Relaxed structures from a DFT study of an O vacancy near the interface of amorphous HfO2 on monolayer WS2

They can include metastable forms and reference structures, such as a clean host or a free molecule. Learned potentials proposed many of the starting structures, and made any amorphous part.

A periodic cell (H8Hf46O95S32W16), relaxed in HSE06+D3(BJ):
197
Lattice="12.6808 0 0 0 10.9819 0 0 0 19.6542" pbc="T T T"
S 1.312 1.391 1.546
S 4.471 1.394 1.546
S 7.643 1.391 1.533
S 6.057 4.132 1.534
S 9.248 4.123 1.541
S 12.416 4.126 1.545
S 1.318 6.877 1.536
S 7.643 6.881 1.521
S 10.83 6.869 1.517
S 2.903 9.639 1.537
S 6.056 9.636 1.549
S 9.24 9.65 1.547
S 12.422 9.636 1.516
S 10.829 1.398 1.562
S 2.89 4.131 1.563
S 4.461 6.897 1.56
W 2.891 0.479 3.102
W 6.061 0.479 3.095
W 9.228 0.487 3.093
W 12.414 0.466 3.094
W 1.31 3.215 3.112
W 4.483 3.22 3.099
W 7.647 3.224 3.079
W 10.83 3.229 3.106
W 2.896 5.967 3.103
W 6.064 5.969 3.081
W 9.232 5.968 3.068
W 12.414 5.964 3.084
W 1.317 8.71 3.077
W 4.479 8.722 3.102
W 7.641 8.708 3.075
W 10.84 8.705 3.058
S 1.297 1.376 4.646
S 7.64 1.401 4.643
S 6.072 4.146 4.633
S 9.227 4.149 4.635
S 1.313 6.886 4.641
S 4.49 6.885 4.644
S 7.651 6.884 4.624
S 10.811 6.881 4.61
S 2.887 9.624 4.645
S 6.073 9.627 4.649
S 9.241 9.601 4.592
S 12.415 9.604 4.617
S 4.48 1.391 4.651
S 10.815 1.385 4.651
S 2.907 4.137 4.658
S 12.412 4.151 4.654
H 9.015 10.118 6.708
H 11.288 7.3 7.022
O 2.5 1.872 7.206
H 9.118 3.378 7.155
O 12.161 7.407 7.411
O 11.963 10.627 7.378
O 9.194 10.772 7.386
O 12.174 2.491 7.525
H 6.351 5.387 7.464
Hf 10.775 1.171 7.614
O 6.723 6.275 7.581
O 3.638 6.622 7.583
O 1.637 4.656 7.661
O 4.348 9.662 7.668
O 5.354 3.857 7.761
O 9.06 2.801 7.929
O 1.913 9.656 8.016
Hf 3.143 0.321 8.247
Hf 3.652 4.765 8.237
O 5.137 1.042 8.258
Hf 1.224 2.742 8.412
O 11.063 4.935 8.381
O 7.516 8.994 8.491
Hf 12.639 9.184 8.471
Hf 0.151 5.735 8.596
Hf 6.558 2.552 8.693
Hf 3.303 8.173 8.709
Hf 5.885 10.2 8.883
O 1.324 7.422 9.112
O 7.462 0.695 9.261
Hf 7.19 7.09 9.261
O 9.092 6.39 9.418
O 10.673 8.833 9.415
Hf 9.046 10.067 9.428
O 10.462 0.703 9.497
O 1.452 1.016 9.475
O 3.077 3.209 9.55
O 7.486 4.299 9.56
Hf 9.602 4.387 9.605
O 5.267 7.99 9.627
O 0.737 4.189 10.059
O 3.602 5.601 10.104
O 12.148 6.487 10.419
O 0.461 9.63 10.414
O 5.899 2.529 10.551
O 11.104 3.186 10.614
O 8.444 8.523 10.844
Hf 10.185 7.341 10.932
O 3.068 8.181 10.876
O 6.049 10.358 10.87
O 8.508 2.64 11.102
O 6.542 6.194 11.067
Hf 0.901 7.801 11.206
Hf 1.058 0.458 11.319
Hf 2.741 4.038 11.343
O 8.831 10.933 11.335
Hf 10.227 1.581 11.359
O 10.215 5.327 11.402
Hf 4.626 6.783 11.396
Hf 7.016 1.058 11.499
Hf 6.825 4.157 11.555
Hf 12.137 4.678 11.671
Hf 4.159 10.028 11.663
O 1.447 5.601 11.972
O 1.733 2.294 12.091
O 11.626 8.197 12.121
O 11.972 0.744 12.233
O 4.812 4.487 12.182
O 2.26 10.342 12.416
O 5.277 8.505 12.47
O 4.773 0.6 12.76
Hf 8.227 9.321 12.754
O 9.247 7.42 13.003
O 6.779 2.514 13.075
O 8.153 4.711 13.062
O 1.492 7.971 13.069
O 9.793 1.732 13.344
O 3.729 6.588 13.278
O 7.257 10.962 13.309
O 12.283 3.612 13.387
O 9.942 9.829 13.517
O 2.724 4.079 13.602
O 12.176 6.18 13.704
Hf 1.743 6.126 14.031
Hf 1.304 2.642 14.146
Hf 11.035 7.981 14.051
Hf 11.127 0.371 14.183
O 6 6.006 14.227
Hf 8.499 3.055 14.3
Hf 5.843 0.929 14.405
Hf 4.575 4.548 14.407
Hf 8.045 6.322 14.416
Hf 5.044 7.825 14.365
O 7.185 8.356 14.422
Hf 1.626 9.505 14.381
O 12.259 9.627 14.513
O 1.703 0.586 14.634
O 3.548 9.127 14.867
O 4.711 2.542 15.066
Hf 11.538 4.821 15.219
O 9.992 6.239 15.161
O 0.912 4.581 15.334
O 12.424 1.774 15.356
O 1.337 7.584 15.403
O 7.458 1.837 15.538
O 10.162 3.31 15.482
O 7.826 4.582 15.537
O 3.347 5.76 15.539
O 5.676 10.313 15.629
O 10.141 0.576 15.847
O 9.968 8.761 15.911
O 2.244 2.63 16.101
O 5.219 7.83 16.401
O 11.98 6.54 16.493
O 7.835 6.992 16.51
O 5.276 4.521 16.587
Hf 7.042 8.948 16.599
O 1.633 9.715 16.638
Hf 1.268 0.762 16.71
Hf 3.867 9.54 16.871
Hf 11.205 2.116 17.053
Hf 4.228 2.511 17.065
Hf 10.172 7.162 17.142
O 11.82 4.095 17.184
O 8.056 10.552 17.195
O 3.327 0.575 17.277
Hf 1.217 4.013 17.304
Hf 7.188 5.106 17.343
Hf 0.82 7.753 17.277
O 12.055 0.162 17.418
Hf 10.247 10.219 17.394
Hf 7.725 1.593 17.497
Hf 3.779 6 17.474
O 3.033 7.941 17.82
O 5.78 1.604 17.899
O 1.623 5.942 17.89
O 0.553 2.236 18.016
O 11.623 8.496 17.968
O 3.238 4.01 18.061
O 5.617 9.533 18.142
O 9.726 1.314 18.211
O 7.8 3.468 18.152
O 9.156 5.693 18.241
O 8.997 8.559 18.307
O 5.645 6.076 18.542
H 5.793 10.424 18.473
H 9.529 4.91 18.65
H 5.807 6.818 19.128
H 8.902 8.424 19.25

A periodic cell (H16Hf92O191S64W32, charge +2), relaxed in HSE06+D3(BJ):
395
Lattice="12.6809 10.9819 0 -12.6808 10.9819 0 0 0 19.6542" pbc="T T T"
S 1.272 1.419 1.524
S -3.464 4.148 1.543
S -0.302 4.154 1.535
S 2.858 4.16 1.543
S -5.064 6.902 1.509
S -1.881 6.893 1.508
S 1.286 6.906 1.522
S 4.434 6.927 1.547
S 7.614 6.914 1.516
S -9.81 9.662 1.511
S -6.652 9.66 1.524
S -3.465 9.671 1.523
S -0.284 9.665 1.503
S 2.878 9.669 1.531
S 9.199 9.684 1.548
S -8.242 12.406 1.518
S -5.064 12.402 1.506
S -1.875 12.408 1.547
S 1.286 12.399 1.542
S 4.443 12.402 1.547
S 7.615 12.4 1.54
S -6.653 15.143 1.518
S -3.46 15.133 1.529
S -0.294 15.132 1.535
S 6.029 15.136 1.533
S -1.885 17.877 1.509
S 1.287 17.881 1.516
S 4.435 17.897 1.54
S -0.298 20.645 1.499
S 6.029 9.668 1.554
S 10.789 12.411 1.561
S 2.861 15.135 1.555
W -1.869 8.732 3.043
W -1.876 19.715 3.049
W -0.302 0.491 3.078
W 1.279 3.242 3.092
W -1.882 3.258 3.105
W -6.646 5.997 3.072
W -3.478 5.996 3.064
W -0.297 5.992 3.074
W 2.864 5.992 3.085
W 6.033 5.994 3.069
W -8.231 8.746 3.075
W -5.067 8.735 3.053
W 1.288 8.737 3.065
W 4.449 8.747 3.096
W 7.61 8.735 3.078
W -9.823 11.488 3.071
W -6.649 11.487 3.064
W -3.484 11.492 3.066
W -0.297 11.473 3.085
W 2.861 11.488 3.1
W 6.03 11.49 3.101
W 9.197 11.497 3.101
W -8.231 14.23 3.078
W -5.064 14.231 3.061
W -1.883 14.236 3.095
W 1.279 14.224 3.105
W 4.451 14.23 3.098
W 7.617 14.233 3.084
W -3.482 16.973 3.061
W -0.297 16.972 3.07
W 2.865 16.975 3.087
W 1.284 19.717 3.054
S 1.265 1.401 4.617
S -3.482 4.181 4.636
S -0.291 4.178 4.645
S 2.876 4.162 4.638
S -5.06 6.919 4.611
S -1.896 6.913 4.601
S 1.286 6.912 4.627
S 4.457 6.905 4.631
S 7.619 6.904 4.62
S -3.469 9.631 4.572
S -0.294 9.629 4.603
S 2.857 9.648 4.64
S 9.214 9.625 4.594
S -9.821 9.654 4.616
S -6.638 9.656 4.62
S -8.229 12.394 4.62
S -5.072 12.404 4.616
S -1.908 12.385 4.631
S 1.266 12.386 4.644
S -6.641 15.149 4.616
S -3.487 15.151 4.625
S -0.303 15.161 4.642
S 6.039 15.161 4.632
S -1.9 17.887 4.595
S 1.284 17.897 4.622
S 4.458 17.9 4.627
S -0.293 20.61 4.598
S 6.039 9.652 4.651
S 4.446 12.403 4.654
S 7.609 12.412 4.65
S 10.794 12.397 4.653
S 2.873 15.152 4.651
H -3.775 10.075 6.723
H 9.069 10.136 6.704
H -1.401 18.348 6.887
H -1.357 7.348 6.976
O -10.216 12.921 7.094
H -3.581 3.398 7.151
H -3.783 14.295 7.153
O -0.846 10.593 7.317
O 11.967 10.691 7.322
O 2.464 13.04 7.269
O -0.559 18.445 7.343
O -0.508 7.447 7.417
O -3.618 10.737 7.399
O 9.221 10.776 7.403
O -0.701 13.499 7.36
H 6.262 16.356 7.394
O -5.939 6.209 7.506
H -6.306 16.35 7.466
O 6.652 6.28 7.627
O 3.628 6.69 7.625
Hf -2.021 12.106 7.561
Hf 10.772 12.208 7.62
O 1.526 15.7 7.63
O 3.6 17.495 7.625
O -0.457 2.486 7.711
O 1.702 4.682 7.697
O -8.346 9.636 7.744
O -7.331 14.812 7.79
O 5.305 14.828 7.814
O -10.77 9.678 7.911
O 4.275 9.816 7.86
O -3.833 13.722 7.931
O 9.066 13.796 7.922
O 1.876 9.768 8.014
Hf -9.552 11.386 7.993
Hf 3.704 4.839 8.307
O -7.584 11.965 8.258
O 5.142 12.081 8.302
Hf 3.54 15.608 8.271
O -1.726 15.954 8.338
O -1.615 4.965 8.363
Hf 3.061 11.512 8.358
Hf 0.96 13.798 8.354
Hf -0.063 20.208 8.375
Hf 1.3 2.823 8.495
O -5.147 8.903 8.527
O 7.552 8.998 8.496
Hf -0.049 9.24 8.457
Hf 0.151 5.764 8.61
Hf 0.055 16.762 8.572
Hf 3.235 19.1 8.607
Hf 3.233 8.25 8.685
Hf -6.121 13.529 8.691
Hf 6.565 13.559 8.692
Hf -6.777 10.077 8.894
Hf 5.956 10.223 8.865
O 1.306 7.476 9.113
O 1.271 18.46 9.079
Hf -5.471 6.932 9.222
Hf 7.189 7.085 9.289
O -5.317 11.539 9.347
O 7.486 11.663 9.269
O 1.005 12.066 9.322
O -3.547 6.404 9.418
Hf 9.098 10.051 9.425
O -1.979 19.8 9.402
O -7.376 7.992 9.531
O -2.003 8.817 9.454
Hf -3.631 10.002 9.45
O -2.309 11.663 9.466
O 10.484 11.683 9.498
O -10.849 11.981 9.49
O -3.612 17.387 9.457
O 3.111 3.299 9.595
Hf -3.039 4.39 9.605
O 5.292 8.112 9.608
O 2.918 14.141 9.624
O -5.227 15.301 9.583
O 7.514 15.341 9.561
Hf -3.103 15.365 9.616
O 0.484 15.191 9.887
O 0.656 4.197 9.997
O 3.691 5.635 10.196
O 3.69 16.475 10.151
O 0.446 20.735 10.311
O 0.44 9.655 10.409
O 3.136 11.164 10.356
O -0.492 6.501 10.457
O -6.796 13.494 10.541
O -0.505 17.504 10.46
O -1.567 3.174 10.634
O 5.943 13.524 10.556
O -1.657 14.143 10.623
O -9.571 8.336 10.74
O 3.059 8.311 10.817
O -7.297 10.588 10.766
O 5.766 10.566 10.797
O -4.25 8.489 10.898
O 8.448 8.528 10.867
Hf -2.475 7.329 10.963
Hf -2.48 18.306 10.954
O -6.188 6.147 11.052
O 6.489 6.208 11.086
O -4.226 13.546 11.055
O 8.523 13.617 11.075
Hf 0.838 18.937 11.147
Hf 0.887 7.882 11.226
Hf 1.129 11.481 11.221
Hf 4.624 17.899 11.242
O 8.844 10.919 11.339
Hf -11.616 11.512 11.298
Hf -2.46 12.511 11.347
O -2.43 5.321 11.396
Hf 4.637 7.008 11.351
O -3.906 10.884 11.364
Hf 10.24 12.557 11.364
O -2.444 16.304 11.386
Hf 2.926 4.062 11.466
Hf -5.705 11.995 11.45
Hf 7.055 12.028 11.473
Hf 2.969 14.925 11.48
Hf -5.856 15.112 11.572
Hf 6.881 15.121 11.593
Hf -0.505 15.625 11.643
Hf -0.495 4.664 11.681
Hf 4.012 10.207 11.892
O 1.495 5.499 11.999
O 1.514 16.335 11.958
O 1.781 2.314 12.078
O 1.785 13.259 12.133
O -1.044 19.255 12.113
O -0.684 0.753 12.22
O -1.047 8.211 12.154
O -0.686 11.733 12.206
O 4.874 4.268 12.3
Hf -8.506 10.016 12.287
O 4.907 15.189 12.309
O -10.517 10.313 12.351
O -7.258 8.432 12.496
O 5.226 8.629 12.533
O 2.071 10.273 12.549
Hf -4.442 9.254 12.801
Hf 8.275 9.285 12.789
O -3.404 7.376 13.036
O 4.599 11.639 13.047
O -3.387 18.369 13.009
O 1.534 18.896 12.971
O -4.446 4.653 13.087
O 1.518 7.905 13.087
O -5.715 10.764 13.146
O -8.136 11.708 13.082
O -5.819 13.373 13.076
O 6.865 13.409 13.101
O -4.518 15.656 13.055
O 3.739 17.521 13.056
O 3.773 6.559 13.19
O 7.152 10.86 13.219
O -2.898 12.669 13.331
O -0.359 3.586 13.401
O 9.816 12.667 13.35
O -0.371 14.559 13.389
O -2.751 9.827 13.55
O 9.965 9.814 13.559
O -0.462 17.133 13.603
O 2.773 4.055 13.679
O -0.485 6.156 13.726
O 2.822 14.986 13.708
Hf 1.824 17.046 13.939
Hf 1.779 6.098 14.04
Hf -1.632 7.952 14.087
Hf -1.602 18.909 14.076
Hf 1.338 2.625 14.158
O -6.61 5.868 14.162
O 6.029 5.985 14.228
Hf -1.512 11.347 14.156
Hf 11.168 11.332 14.194
Hf 1.339 13.571 14.168
Hf -7.647 7.589 14.338
Hf -4.128 14.024 14.309
Hf 8.557 13.991 14.343
Hf 1.632 20.431 14.349
Hf 5.033 7.779 14.377
O 7.206 8.317 14.423
Hf 1.6 9.464 14.436
Hf -4.614 17.278 14.43
Hf 4.635 4.52 14.467
Hf -4.591 6.267 14.453
O -5.482 8.282 14.46
O -8.982 9.223 14.491
Hf -6.745 11.943 14.493
Hf 5.927 11.858 14.488
Hf 4.686 15.366 14.452
O -0.385 20.564 14.502
O -0.438 9.6 14.555
O -10.968 11.532 14.597
O 1.715 11.53 14.723
O 3.55 9.099 14.892
Hf -1.074 15.772 15.138
O -2.657 17.155 15.142
O -2.658 6.195 15.197
O 4.801 13.443 15.195
O -7.875 13.53 15.154
Hf -1.103 4.794 15.251
O 0.991 15.566 15.31
O 1.521 18.543 15.313
O -0.215 1.748 15.367
O 0.951 4.56 15.363
O 1.324 7.547 15.431
O -0.231 12.762 15.367
O 3.569 16.871 15.403
O -2.462 3.265 15.503
O 3.42 5.832 15.514
O -2.472 14.28 15.457
O -4.852 15.538 15.541
O -4.829 4.523 15.57
O 7.546 12.747 15.59
O -5.13 12.794 15.569
O 5.715 10.264 15.68
O -6.959 10.367 15.717
O -2.481 11.541 15.838
O -2.731 8.714 15.918
O 10.037 8.706 15.914
O 10.196 11.508 15.859
O 2.284 2.594 16.109
O 2.279 13.582 16.138
O -7.452 7.844 16.321
O -0.614 17.617 16.269
O 5.228 7.792 16.412
O -0.686 6.495 16.55
O -4.84 6.923 16.531
O 7.878 6.972 16.517
O -10.931 9.686 16.512
Hf -5.58 8.901 16.6
Hf 7.05 8.901 16.621
O -7.379 15.522 16.618
O 5.317 15.482 16.615
O 1.644 9.684 16.691
Hf -11.359 11.715 16.683
Hf -8.718 9.56 16.774
Hf 1.287 11.721 16.759
Hf 3.878 9.507 16.901
Hf -1.45 13.108 17.047
Hf -1.418 2.067 17.074
Hf -8.416 13.469 17.119
O -0.829 15.131 17.135
Hf -2.407 18.087 17.124
O -0.821 4.047 17.213
Hf -2.494 7.134 17.174
O -4.591 10.536 17.171
O 8.108 10.469 17.232
Hf 4.25 13.432 17.154
Hf 0.911 18.729 17.193
Hf 1.253 3.979 17.327
Hf 0.837 7.722 17.31
O -9.302 11.522 17.27
Hf 1.249 14.987 17.291
Hf -5.451 5.05 17.384
Hf -2.407 10.208 17.381
Hf 10.314 10.16 17.404
O -0.605 11.146 17.441
O 12.134 11.069 17.395
O 3.343 11.524 17.354
Hf -5.451 16.081 17.363
Hf 3.842 16.991 17.421
Hf 3.82 5.998 17.484
Hf -4.919 12.553 17.548
Hf 7.779 12.504 17.559
O 3.108 18.935 17.742
O 3.054 7.918 17.85
O 1.678 16.937 17.8
O 1.661 5.913 17.891
O 5.827 12.539 17.949
O 0.597 2.18 18.014
O -1.062 8.49 17.968
O -6.865 12.583 17.952
O 0.538 13.243 18.022
O 3.267 15.013 18.044
O -0.933 19.392 17.953
O 3.27 3.995 18.071
O -7.041 9.436 18.135
O 5.639 9.46 18.173
O 9.795 12.213 18.229
O -2.925 12.283 18.207
O -4.836 14.438 18.157
O 7.861 14.387 18.176
O -3.46 16.644 18.221
O -3.497 5.657 18.269
O -3.714 8.535 18.288
O 9.164 8.498 18.343
O -7.007 6.103 18.513
H -6.852 10.291 18.539
O 5.687 6.076 18.557
H 5.822 10.329 18.55
H -3.102 15.86 18.64
H -3.11 4.889 18.694
H -6.854 6.849 19.098
H 5.847 6.803 19.162
H -3.85 8.432 19.23
H 9.142 8.317 19.283

A periodic cell (H16Hf92O191S64W32, charge +1, net moment 1 μB), relaxed in HSE06+D3(BJ):
395
Lattice="12.6809 10.9819 0 -12.6808 10.9819 0 0 0 19.6542" pbc="T T T"
S 1.317 1.387 1.538
S -3.426 4.118 1.538
S -0.259 4.122 1.536
S -5.031 6.875 1.513
S -1.844 6.862 1.504
S 1.326 6.873 1.522
S 4.471 6.896 1.55
S 7.651 6.883 1.514
S -9.771 9.636 1.529
S -6.619 9.632 1.538
S -3.434 9.641 1.526
S -0.247 9.633 1.497
S 2.916 9.639 1.528
S 6.066 9.638 1.55
S 9.247 9.65 1.542
S -8.205 12.374 1.533
S -5.033 12.372 1.513
S -1.841 12.378 1.54
S 1.324 12.372 1.535
S 4.481 12.375 1.544
S 7.651 12.371 1.534
S -6.618 15.114 1.522
S -3.425 15.105 1.526
S -0.254 15.107 1.532
S 6.065 15.11 1.534
S -1.844 17.851 1.508
S 1.327 17.858 1.527
S -0.251 20.617 1.51
S 2.897 4.128 1.551
S 10.835 12.378 1.56
S 2.901 15.111 1.559
S 4.469 17.875 1.555
W -1.832 8.702 3.039
W -0.261 0.464 3.089
W -1.844 3.227 3.102
W 1.318 3.213 3.101
W -6.609 5.967 3.078
W -3.441 5.965 3.061
W -0.259 5.962 3.072
W 2.903 5.964 3.09
W 6.072 5.966 3.072
W -8.194 8.719 3.093
W -5.031 8.705 3.062
W 1.326 8.707 3.062
W 4.487 8.718 3.094
W 7.65 8.706 3.073
W -0.259 11.444 3.076
W -9.783 11.459 3.091
W -6.612 11.459 3.079
W -3.447 11.464 3.067
W 2.898 11.459 3.095
W 6.068 11.461 3.096
W 9.235 11.467 3.092
W -8.191 14.2 3.087
W -5.026 14.203 3.063
W -1.844 14.208 3.089
W 1.317 14.195 3.103
W 4.489 14.201 3.099
W 7.655 14.204 3.079
W -3.442 16.946 3.058
W -0.26 16.944 3.072
W 2.902 16.947 3.097
W -1.834 19.686 3.052
W 1.324 19.69 3.07
S 1.306 1.376 4.636
S 2.914 4.135 4.646
S -3.444 4.15 4.632
S -0.258 4.151 4.645
S -5.019 6.885 4.616
S -1.859 6.883 4.596
S 1.321 6.885 4.627
S 4.496 6.879 4.634
S 7.66 6.878 4.617
S -9.784 9.623 4.637
S -6.597 9.627 4.636
S -3.427 9.601 4.571
S -0.257 9.601 4.597
S 2.893 9.62 4.636
S 6.079 9.623 4.646
S 9.252 9.598 4.59
S -8.19 12.371 4.638
S -5.029 12.379 4.622
S -1.866 12.36 4.624
S 1.301 12.354 4.636
S 7.648 12.382 4.643
S 10.824 12.366 4.649
S -6.599 15.122 4.621
S -3.445 15.124 4.621
S -0.266 15.131 4.639
S 6.08 15.127 4.633
S -1.862 17.858 4.599
S 1.318 17.865 4.633
S 4.497 17.866 4.637
S -0.258 20.584 4.611
S 4.483 12.371 4.651
S 2.91 15.118 4.654
H -3.657 10.085 6.686
H 9.055 10.107 6.705
H -1.372 7.349 6.97
H -1.384 18.352 6.952
H -3.605 3.386 7.162
O -10.197 12.879 7.197
O 2.458 12.981 7.229
H -3.686 14.357 7.157
O -0.793 10.613 7.296
O -0.629 13.521 7.346
O -0.515 7.446 7.394
O 11.964 10.664 7.366
O -3.541 10.756 7.362
O 9.202 10.762 7.392
H -6.342 16.378 7.447
H 6.293 16.389 7.441
O -0.532 18.443 7.388
O -0.524 2.514 7.554
O -5.969 6.272 7.564
O 6.701 6.284 7.583
O 3.633 6.636 7.623
Hf -1.957 12.137 7.551
Hf 10.759 12.173 7.612
O 1.568 15.71 7.625
O 3.621 17.571 7.589
O 1.657 4.68 7.674
O -8.346 9.685 7.768
O 4.29 9.781 7.842
O -7.335 14.832 7.788
O 5.325 14.846 7.784
O -3.754 13.773 7.926
O 9.02 13.789 7.935
O -10.752 9.693 8.018
O 1.893 9.74 7.993
Hf -9.555 11.386 8.233
Hf 3.584 15.69 8.236
Hf 3.657 4.773 8.298
Hf 3.073 11.475 8.334
O -7.539 12.014 8.279
O 5.143 12.062 8.278
Hf 1.034 13.804 8.344
Hf 1.195 2.797 8.444
O -1.647 4.971 8.368
Hf -0.04 9.235 8.435
O -1.655 15.928 8.391
Hf -0.034 20.202 8.449
O -5.131 8.952 8.497
O 7.553 8.98 8.494
Hf 0.131 5.76 8.599
Hf 0.105 16.769 8.594
Hf -9.397 8.141 8.678
Hf 3.245 8.211 8.665
Hf -6.089 13.55 8.673
Hf 6.553 13.558 8.686
Hf -6.728 10.164 8.851
Hf 5.962 10.207 8.856
O 1.302 7.465 9.095
O 1.304 18.445 9.112
Hf -5.487 7.029 9.265
Hf 7.195 7.054 9.275
O -5.205 11.623 9.26
O 7.475 11.66 9.261
O 1.045 12.076 9.317
O -3.579 6.406 9.434
O -1.987 8.819 9.422
Hf -3.592 10.037 9.415
Hf 9.087 10.046 9.432
O -3.59 17.38 9.448
O -1.99 19.805 9.428
O -2.231 11.684 9.45
O 10.467 11.682 9.499
O -11.187 12.025 9.48
O 3.06 3.229 9.593
Hf -3.072 4.394 9.611
O -7.398 8.029 9.614
O 5.289 8.073 9.592
O 2.99 14.17 9.557
O -5.217 15.332 9.575
O 7.479 15.334 9.573
Hf -3.09 15.356 9.635
O 0.625 4.196 9.975
O 0.652 15.215 9.978
O 3.628 16.565 10.101
O 3.675 5.585 10.18
O 3.155 11.138 10.336
O -0.5 6.503 10.45
O 0.45 9.66 10.385
O 0.444 20.658 10.393
O -6.736 13.495 10.531
O 5.909 13.522 10.548
O -0.527 17.501 10.452
O -1.594 3.175 10.625
O -1.566 14.164 10.602
O 3.058 8.284 10.796
O 5.781 10.54 10.791
O -6.924 10.568 10.78
O 3.075 19.225 10.835
Hf -2.476 7.333 10.949
O -4.236 8.522 10.865
O 8.432 8.524 10.866
O -4.129 13.61 11.029
Hf -2.49 18.312 10.96
O -6.163 6.202 11.088
O 6.485 6.203 11.085
O 8.501 13.615 11.073
Hf 0.88 7.884 11.207
Hf 1.158 11.478 11.209
Hf 0.874 18.85 11.209
Hf 4.619 6.969 11.333
O -3.811 10.909 11.323
O 8.82 10.92 11.336
Hf -11.645 11.473 11.33
Hf -2.377 12.533 11.333
O -2.44 5.326 11.397
Hf -5.577 12.036 11.439
Hf 10.22 12.558 11.363
Hf 2.824 14.996 11.387
O -2.449 16.3 11.408
Hf 4.614 17.805 11.367
Hf 2.899 4.019 11.454
Hf 7.035 12.04 11.47
Hf -5.861 15.125 11.568
Hf 6.828 15.138 11.569
Hf -0.508 4.66 11.669
Hf -0.513 15.652 11.659
Hf -8.574 10.044 11.841
Hf 4.026 10.177 11.875
O 1.486 5.472 11.986
O 1.483 16.512 11.969
O 1.77 2.287 12.109
O -1.045 8.22 12.137
O 1.765 13.287 12.091
O -1.056 19.216 12.138
O -0.717 0.752 12.241
O -0.647 11.733 12.211
O 4.822 15.402 12.2
O 4.855 4.259 12.278
O -10.535 10.301 12.43
O -7.403 8.534 12.482
O 5.231 8.594 12.514
O 2.084 10.257 12.527
Hf -4.408 9.288 12.778
Hf 8.237 9.295 12.784
O -3.405 7.392 13.013
O -8.125 11.522 13.007
O 4.587 11.625 13.019
O -5.839 13.404 13.042
O -3.418 18.379 13.01
O -4.511 4.687 13.063
O 1.513 7.896 13.065
O 6.805 13.449 13.071
O -4.519 15.655 13.052
O 1.509 18.918 13.06
O 3.757 6.546 13.172
O -5.544 10.864 13.184
O 7.139 10.892 13.228
O 3.745 17.569 13.233
O -2.876 12.679 13.308
O 9.776 12.682 13.345
O -0.381 3.582 13.395
O -0.372 14.58 13.381
O -2.717 9.826 13.532
O 9.931 9.825 13.547
O 2.762 15.032 13.641
O 2.761 4.042 13.679
O -0.491 6.152 13.697
O -0.49 17.151 13.684
Hf 1.774 6.086 14.02
Hf 1.77 17.079 14.019
Hf -1.626 7.95 14.074
Hf -1.636 18.937 14.075
Hf 1.317 2.615 14.169
O -6.665 5.973 14.213
O 6.018 5.962 14.213
Hf 11.132 11.345 14.201
Hf -1.499 11.35 14.155
Hf 1.328 13.591 14.153
Hf -4.148 14.002 14.294
Hf 8.517 14.022 14.316
Hf 4.624 4.488 14.447
Hf -4.62 6.295 14.427
Hf -7.622 7.782 14.375
Hf 5.023 7.755 14.364
O -5.479 8.321 14.424
O 7.181 8.319 14.419
Hf 1.606 9.461 14.413
Hf -6.802 11.868 14.431
Hf 4.606 15.492 14.444
Hf -4.628 17.271 14.42
Hf 1.614 20.452 14.405
O -0.428 9.597 14.549
Hf 5.884 11.895 14.477
O -0.429 20.589 14.532
O -10.988 11.535 14.655
O 1.712 11.536 14.69
O -9.117 9.109 14.843
O 3.558 9.102 14.863
O -7.912 13.486 15.115
O 4.768 13.519 15.131
Hf -1.121 4.793 15.22
O -2.676 6.197 15.166
Hf -1.118 15.777 15.195
O -2.679 17.182 15.155
O 0.937 15.549 15.331
O -0.251 1.758 15.374
O 0.937 4.56 15.351
O 1.339 7.544 15.407
O -0.238 12.757 15.352
O 1.355 18.539 15.396
O -2.502 3.286 15.484
O -4.862 4.554 15.542
O 3.426 5.83 15.494
O -5.173 12.775 15.532
O -2.496 14.268 15.46
O -4.856 15.523 15.53
O 3.393 16.766 15.521
O 7.509 12.786 15.561
O -6.968 10.282 15.652
O 5.702 10.307 15.688
O -2.496 11.532 15.823
O -2.718 8.718 15.901
O 9.967 8.727 15.917
O 10.153 11.532 15.864
O 2.257 2.595 16.12
O 2.267 13.594 16.116
O -7.445 7.805 16.399
O 5.236 7.808 16.392
O -0.693 6.519 16.492
O -4.833 6.952 16.511
O 7.849 6.951 16.502
O -0.688 17.522 16.456
Hf -5.608 8.912 16.624
Hf 7.058 8.909 16.614
O -11.035 9.685 16.639
O -7.396 15.487 16.595
O 5.286 15.509 16.61
O 1.65 9.683 16.666
Hf -11.403 11.714 16.726
Hf 1.292 11.72 16.732
Hf -8.791 9.514 16.864
Hf 3.888 9.518 16.874
Hf -1.454 13.079 17.045
Hf -1.462 2.09 17.074
Hf -2.501 7.13 17.147
Hf -8.441 13.448 17.092
Hf 4.236 13.468 17.106
Hf -2.498 18.105 17.14
O -0.849 4.07 17.192
O -4.598 10.533 17.172
O 8.071 10.52 17.21
O -0.851 15.069 17.168
Hf 1.229 3.984 17.32
Hf 0.833 7.728 17.281
O -9.341 11.521 17.294
O 3.345 11.533 17.308
Hf 1.228 14.979 17.304
Hf -5.479 16.059 17.344
Hf 0.83 18.712 17.274
Hf -5.478 5.083 17.361
Hf -2.412 10.196 17.368
Hf 10.256 10.185 17.408
O -0.607 11.127 17.42
O 12.067 11.111 17.428
Hf 3.799 5.989 17.465
Hf -4.932 12.548 17.501
Hf 7.746 12.544 17.53
Hf 3.8 16.97 17.478
O 3.056 7.915 17.822
O 3.053 18.906 17.817
O 1.643 5.918 17.878
O -6.879 12.55 17.909
O 5.8 12.576 17.924
O 1.632 16.911 17.881
O 0.559 2.207 18.032
O -1.061 8.476 17.96
O 0.556 13.209 18.019
O -1.054 19.442 17.972
O 3.254 3.993 18.054
O -7.043 9.498 18.149
O 3.247 14.987 18.071
O 5.638 9.454 18.167
O -2.938 12.271 18.195
O 9.744 12.259 18.233
O -4.867 14.423 18.152
O 7.832 14.426 18.157
O -3.516 16.644 18.242
O -3.515 5.674 18.258
O -3.704 8.536 18.283
O 8.997 8.516 18.303
O 5.662 6.065 18.536
H 5.826 10.32 18.546
H -6.871 10.387 18.484
O 5.664 17.051 18.551
H -3.144 4.892 18.672
H -3.147 15.863 18.66
H 5.822 6.817 19.11
H -6.857 6.798 19.153
H -3.81 8.42 19.228
H 8.89 8.364 19.243
